Relaxed surfaces of Ba4O3 (R-3m)

Miller indices refer to the conventional cell with roughly a = 4.0 Å, c = 41.0 Å. A slab's termination, or an adsorbate's site, needn't be the most stable one. Unless it was free, the lattice is the bulk crystal's, which may come from another functional.

A (0001) slab with N added as an adsorbate (Ba12NO9), relaxed in RPBE with the first 12 atoms held:
22
Lattice="0 6.785 0 -5.876 3.3925 0 0 0 25.1944" pbc="T T F"
Ba 0 0 6.512
Ba -1.959 3.393 6.512
Ba -3.917 6.785 6.512
O -1.959 1.131 7.91
O -3.917 4.523 7.91
O 0 4.523 7.91
Ba -3.917 2.262 9.749
Ba 0 2.262 9.749
Ba -1.959 5.654 9.749
O 0 0 11.347
O -1.959 3.393 11.347
O -3.917 6.785 11.347
Ba -1.959 1.131 13.046
Ba -3.917 4.523 13.058
Ba 0 4.523 13.058
O -3.87 2.234 14.638
O -0.047 2.234 14.638
O -1.959 5.709 14.638
Ba -0.094 0.054 16.314
Ba -1.959 3.284 16.314
Ba -3.824 6.839 16.314
N -1.959 1.131 17.287

A (0001) slab with N added as an adsorbate (Ba12NO9), relaxed in RPBE with the first 12 atoms held:
22
Lattice="0 6.785 0 -5.876 3.3925 0 0 0 25.1944" pbc="T T F"
Ba 0 0 6.512
Ba -1.959 3.393 6.512
Ba -3.917 6.785 6.512
O -1.959 1.131 7.91
O -3.917 4.523 7.91
O 0 4.523 7.91
Ba -3.917 2.262 9.749
Ba 0 2.262 9.749
Ba -1.959 5.654 9.749
O 0 0 11.347
O -1.959 3.393 11.347
O -3.917 6.785 11.347
Ba 0 4.557 13.047
Ba -3.937 4.455 13.063
Ba -1.939 7.848 13.063
O 0 2.375 14.259
O -1.982 5.541 14.85
O -3.894 8.933 14.85
Ba -1.815 3.047 16.23
Ba -4.061 6.439 16.23
Ba 0 6.316 16.793
N 0 1.735 17.326

A (0001) slab with Ba2O beyond the crystal's formula (Ba14O10), relaxed in r2SCAN+rVV10:
24
Lattice="3.9247 0 0 0 6.7978 0 0 0 39.8015" pbc="T T F"
Ba 0 5.49 7.923
O 1.962 6.724 9.204
Ba 0 1.658 9.842
O 0 4.14 9.925
Ba 1.962 5.034 11.238
Ba 1.962 1.14 15.151
Ba 0 4.528 15.415
O 0 2.19 16.543
O 1.962 5.731 16.629
Ba 0 0.023 18.36
Ba 1.962 3.379 18.373
O 1.962 1.156 19.922
O 0 4.509 19.879
Ba 0 2.286 21.429
Ba 1.962 5.641 21.442
O 0 6.732 23.173
O 1.962 3.474 23.258
Ba 1.962 1.137 24.387
Ba 0 4.524 24.651
Ba 0 0.631 28.564
O 1.962 1.524 29.876
Ba 1.962 4.006 29.96
O 0 5.739 30.597
Ba 1.962 0.174 31.878

A (0001) slab with Ba2O3 beyond the crystal's formula (Ba14O12), relaxed in r2SCAN+rVV10:
26
Lattice="3.9247 0 0 0 6.7978 0 0 0 38.5968" pbc="T T F"
Ba 0 6.576 7.999
O 1.962 0.854 9.271
O 0 4.896 9.741
Ba 0 2.533 10.519
Ba 1.962 5.814 11.119
O 1.962 3.323 12.439
O 0 6.772 12.895
Ba 1.962 1.214 14.009
Ba 0 4.467 14.031
O 1.962 5.557 15.837
O 0 2.28 15.924
Ba 0 6.756 17.076
Ba 1.962 3.365 17.239
Ba 1.962 5.699 21.357
Ba 0 2.308 21.521
O 0 6.784 22.673
O 1.962 3.507 22.76
Ba 1.962 1.052 24.588
Ba 0 4.597 24.566
O 0 2.292 25.701
O 1.962 5.741 26.158
Ba 1.962 3.249 27.478
Ba 0 6.531 28.078
O 0 4.167 28.855
O 1.962 1.412 29.326
Ba 0 2.488 30.598

A (0001) slab with Ba2O beyond the crystal's formula (Ba6O4), relaxed in r2SCAN+rVV10:
10
Lattice="3.9247 0 0 -1.9624 3.3989 0 0 0 32.415" pbc="T T F"
Ba 0 0 7.955
O 1.962 1.133 9.332
Ba 0 2.266 11.003
O 0 0 12.716
Ba 1.962 1.133 14.058
Ba 0 0 18.357
O 1.962 1.133 19.699
Ba 0 2.266 21.412
O 0 0 23.083
Ba 1.962 1.133 24.46

A (0001) slab with Ba4O beyond the crystal's formula (Ba16O10), relaxed in r2SCAN+rVV10:
26
Lattice="3.9247 0 0 0 6.7978 0 0 0 42.8777" pbc="T T F"
Ba 1.962 6.303 7.47
O 0 5.576 8.656
Ba 0 3.192 9.397
O 1.962 4.292 11.02
Ba 0 6.03 11.265
Ba 1.962 2.852 12.976
Ba 1.962 5.667 16.691
Ba 0 2.27 16.933
O 0 6.726 18.096
O 1.962 3.459 18.172
Ba 1.962 1.111 19.906
Ba 0 4.554 19.899
O 0 2.242 21.416
O 1.962 5.688 21.462
Ba 0 0.022 22.972
Ba 1.962 3.377 22.979
O 0 4.472 24.706
O 1.962 1.204 24.781
Ba 1.962 5.66 25.945
Ba 0 2.264 26.187
Ba 0 5.078 29.902
Ba 1.962 1.901 31.612
O 0 3.638 31.858
Ba 1.962 4.738 33.48
O 1.962 2.355 34.221
Ba 0 1.628 35.408
